NbVNi12In2 (I4/mmm)

NbVNi12In2 was modelled from VNi6In (P4/mmm; itself a constructed crystal) by replacing 50% of the V by Nb in an ordered pattern.

How was it computed?
We optimised the atoms and lattice with plane-wave r2SCAN in VASP, keeping the symmetry. For comparison we relaxed it with PBEsol (VASP) and the machine-learned potential MACE-MPA-0.

Computing times, on virtual CPUs of a shared Intel Xeon server
Method | k-points | One run
r2SCAN (VASP) | 6×6×6 | not given
r2SCAN (GPAW) | 6×6×6 | 47 min on 8 CPUs
PBEsol (VASP) | 6×6×6 | not given
mBEEF (VASP) | 6×6×6 | not given
MACE-MPA-0 | n/a | under 1 s on 1 CPU
One run is the wall time to compute the 16-atom cell from scratch, at fixed geometry with those k-points, plus any analysis of its bands, orbitals and charges, which differs between methods.

The properties listed below are for a state with no moment on Ni. The density of states is a broadened average over interpolated bands, and can be 20% or more from the value at the Fermi level itself.

Where are the atoms?
data_NbVNi12In2
_symmetry_space_group_name_H-M 'I4/mmm'
_symmetry_Int_Tables_number 139
_cell_length_a 5.154
_cell_length_b 5.154
_cell_length_c 14.488
_cell_angle_alpha 90
_cell_angle_beta 90
_cell_angle_gamma 90
loop_
_atom_site_label
_atom_site_fract_x
_atom_site_fract_y
_atom_site_fract_z
Nb1 0 0 0
V1 0 0 0.5
Ni1 0 0.5 0
Ni2 0 0.5 0.25
Ni3 0.2562 0.2562 0.1178
In1 0 0 0.2462

What does the calculation predict?
Property | r2SCAN | PBEsol | MACE-MPA-0
Formation energy (eV/atom) | −0.185 | −0.229 | −0.181
Volume per atom (Å³) | 12.03 | 11.88 | 12.42
Bulk modulus (GPa) | n/a | n/a | 175
Density of states within 0.4 eV of E_F (states/eV per atom) | 0.55 | 0.57 | n/a

It has no band gap in r2SCAN, and the states at the Fermi level are mainly Ni d.

What is known of its stability?
At 0 K, MACE-MPA-0 finds no imaginary vibration in a supercell of 64 atoms. Its r2SCAN energy of mixing from VNi6In and NbNi6In in the P4/mmm structure is +4 meV/atom.